Relaxed structures: P4/nmm BiOCl(001) on R-3m CdCN2(01-12)

4 cells of BiOCl(001) on 3 of CdCN2(01-12), with [110] along [01-1-1]; the film is strained by −3.7% and −4.2% in the plane and +5.8% along its normal. The learned potential PET-MAD placed the film on the substrate, for up to three pairs of terminations. DFT then relaxed up to 6 Å on each side of the interface, with the rest of the substrate held and the rest of the film rigid, and the same atoms of each slab alone.

The interface (24 Bi, 21 C, 21 Cd, 24 Cl, 42 N and 24 O atoms), relaxed in r2SCAN+rVV10:
156
Lattice="0 5.2726 0 -10.5986 0 0 0 0 56" pbc="T T F"
N -8.829 1.879 7.378
N -5.296 1.879 7.378
N -1.763 1.879 7.378
C -8.829 0.704 7.69
C -5.296 0.704 7.69
C -1.764 0.704 7.69
Cd -10.595 3.27 7.777
Cd -7.062 3.27 7.777
Cd -3.53 3.27 7.777
N -8.83 4.783 8.027
N -5.297 4.783 8.027
N -1.764 4.783 8.027
N -7.067 3.132 10.129
N -3.534 3.132 10.129
N -0.001 3.132 10.129
C -7.066 1.978 10.537
C -3.533 1.978 10.537
C 0 1.978 10.537
Cd -8.833 4.621 10.466
Cd -5.3 4.621 10.466
Cd -1.768 4.621 10.466
N -7.065 0.822 10.944
N -3.532 0.822 10.944
N 0.001 0.822 10.944
N -8.832 4.309 12.826
N -5.299 4.309 12.826
N -1.766 4.309 12.826
Cd -7.066 0.538 13.302
Cd -3.533 0.538 13.302
Cd 0 0.538 13.302
C -8.832 3.175 13.302
C -5.299 3.175 13.302
C -1.766 3.175 13.302
N -8.832 2.04 13.778
N -5.299 2.04 13.778
N -1.766 2.04 13.778
N -7.066 0.22 15.648
N -3.533 0.22 15.648
N 0 0.22 15.648
Cd -8.832 1.722 16.124
Cd -5.299 1.722 16.124
Cd -1.766 1.722 16.124
C -7.066 4.358 16.124
C -3.533 4.358 16.124
C 0 4.358 16.124
N -7.066 3.224 16.599
N -3.533 3.224 16.599
N 0 3.224 16.599
N -8.832 1.403 18.469
N -5.299 1.403 18.469
N -1.766 1.403 18.469
C -8.832 0.269 18.945
C -5.299 0.269 18.945
C -1.766 0.269 18.945
Cd -7.066 2.905 18.945
Cd -3.533 2.905 18.945
Cd 0 2.905 18.945
N -8.832 4.407 19.421
N -5.299 4.407 19.421
N -1.766 4.407 19.421
N -7.062 2.606 21.306
N -3.537 2.606 21.307
N 0 2.615 21.295
C -7.07 1.451 21.721
C -3.529 1.45 21.721
C 0 1.465 21.724
Cd -8.835 4.087 21.766
Cd -5.3 4.096 21.774
Cd -1.764 4.087 21.766
N -7.08 0.298 22.137
N -3.52 0.297 22.136
N 0 0.318 22.155
N -8.857 3.893 24.183
N -5.3 3.883 24.213
N -1.742 3.893 24.184
Cd -7.084 0.104 24.483
Cd -3.516 0.103 24.483
Cd 0 0.154 24.479
C -5.3 2.671 24.474
C -8.84 2.709 24.554
C -1.76 2.708 24.552
N -5.3 1.482 24.722
N -8.821 1.546 24.914
N -1.779 1.544 24.91
Cl -7.934 4.903 27.544
Cl -2.7 4.904 27.542
Cl -0.017 2.324 27.623
Cl -5.318 2.329 27.68
Bi -7.967 2.292 29.021
Bi -2.667 2.292 29.021
Bi -5.317 4.926 29.043
Bi -0.018 4.928 29.041
O -9.29 0.971 30.335
O -6.648 0.975 30.346
O -3.985 0.975 30.345
O -1.343 0.972 30.335
O -9.29 3.615 30.331
O -6.648 3.613 30.341
O -3.985 3.613 30.341
O -1.344 3.614 30.33
Bi -5.316 2.291 31.641
Bi -0.017 2.291 31.638
Bi -7.964 4.93 31.649
Bi -2.669 4.93 31.649
Cl -7.966 2.291 33.06
Cl -2.667 2.291 33.06
Cl -5.316 4.928 33.06
Cl -0.017 4.928 33.06
Cl -5.317 2.291 35.387
Cl -0.018 2.291 35.387
Cl -7.967 4.928 35.387
Cl -2.667 4.928 35.387
Bi -7.97 2.292 36.8
Bi -2.67 2.292 36.8
Bi -5.32 4.928 36.8
Bi -0.021 4.928 36.8
O -9.295 0.972 38.113
O -6.644 0.972 38.113
O -3.996 0.972 38.113
O -1.345 0.972 38.113
O -9.294 3.608 38.113
O -6.646 3.609 38.113
O -3.994 3.608 38.113
O -1.346 3.609 38.113
Bi -5.316 2.292 39.426
Bi -0.017 2.292 39.426
Bi -7.966 4.928 39.426
Bi -2.667 4.928 39.426
Cl -7.966 2.291 40.839
Cl -2.667 2.291 40.839
Cl -5.316 4.928 40.839
Cl -0.017 4.928 40.839
Cl -5.317 2.291 43.166
Cl -0.018 2.291 43.166
Cl -7.967 4.928 43.166
Cl -2.667 4.928 43.166
Bi -7.971 2.296 44.585
Bi -2.671 2.296 44.585
Bi -5.321 4.932 44.585
Bi -0.022 4.932 44.585
O -9.295 0.975 45.892
O -6.645 0.976 45.891
O -3.996 0.975 45.892
O -1.346 0.976 45.891
O -9.295 3.612 45.891
O -6.645 3.611 45.892
O -3.995 3.612 45.891
O -1.346 3.611 45.892
Bi -5.319 2.294 47.2
Bi -0.019 2.294 47.2
Bi -7.968 4.93 47.2
Bi -2.669 4.93 47.2
Cl -7.967 2.296 48.65
Cl -2.667 2.296 48.65
Cl -5.317 4.932 48.65
Cl -0.018 4.932 48.65

The strained slab of P4/nmm BiOCl(001) alone (24 Bi, 24 Cl and 24 O atoms), relaxed in r2SCAN+rVV10:
72
Lattice="0 5.2726 0 -10.5986 0 0 0 0 34.56" pbc="T T F"
Cl -5.316 2.282 6.747
Cl -0.017 2.282 6.747
Cl -7.966 4.919 6.747
Cl -2.666 4.918 6.748
Bi -7.965 2.282 8.196
Bi -2.665 2.282 8.196
Bi -5.315 4.919 8.196
Bi -0.016 4.919 8.196
O -9.288 0.964 9.502
O -6.64 0.964 9.502
O -3.989 0.964 9.502
O -1.34 0.965 9.502
O -9.289 3.601 9.501
O -6.639 3.6 9.502
O -3.989 3.601 9.502
O -1.339 3.6 9.502
Bi -5.314 2.282 10.809
Bi -0.015 2.282 10.809
Bi -7.965 4.919 10.809
Bi -2.665 4.919 10.809
Cl -7.964 2.282 12.227
Cl -2.664 2.282 12.227
Cl -5.314 4.918 12.227
Cl -0.015 4.918 12.227
Cl -5.315 2.282 14.554
Cl -0.015 2.282 14.554
Cl -7.964 4.918 14.554
Cl -2.665 4.918 14.554
Bi -7.967 2.282 15.967
Bi -2.668 2.282 15.967
Bi -5.318 4.918 15.967
Bi -0.018 4.918 15.967
O -9.293 0.963 17.28
O -6.642 0.963 17.28
O -3.994 0.963 17.28
O -1.343 0.963 17.28
O -9.291 3.599 17.28
O -6.643 3.599 17.28
O -3.992 3.599 17.28
O -1.344 3.599 17.28
Bi -5.314 2.282 18.593
Bi -0.015 2.282 18.593
Bi -7.964 4.919 18.593
Bi -2.664 4.919 18.593
Cl -7.964 2.282 20.007
Cl -2.664 2.282 20.007
Cl -5.314 4.918 20.007
Cl -0.015 4.918 20.007
Cl -5.315 2.282 22.334
Cl -0.015 2.282 22.334
Cl -7.964 4.918 22.334
Cl -2.665 4.918 22.334
Bi -7.968 2.286 23.753
Bi -2.669 2.286 23.753
Bi -5.319 4.923 23.753
Bi -0.02 4.923 23.753
O -9.293 0.965 25.059
O -6.643 0.967 25.059
O -3.993 0.965 25.059
O -1.343 0.967 25.059
O -9.292 3.603 25.059
O -6.643 3.602 25.059
O -3.993 3.603 25.059
O -1.344 3.602 25.059
Bi -5.316 2.284 26.368
Bi -0.017 2.284 26.368
Bi -7.966 4.921 26.368
Bi -2.667 4.921 26.368
Cl -7.965 2.286 27.818
Cl -2.665 2.286 27.818
Cl -5.315 4.923 27.818
Cl -0.016 4.923 27.818
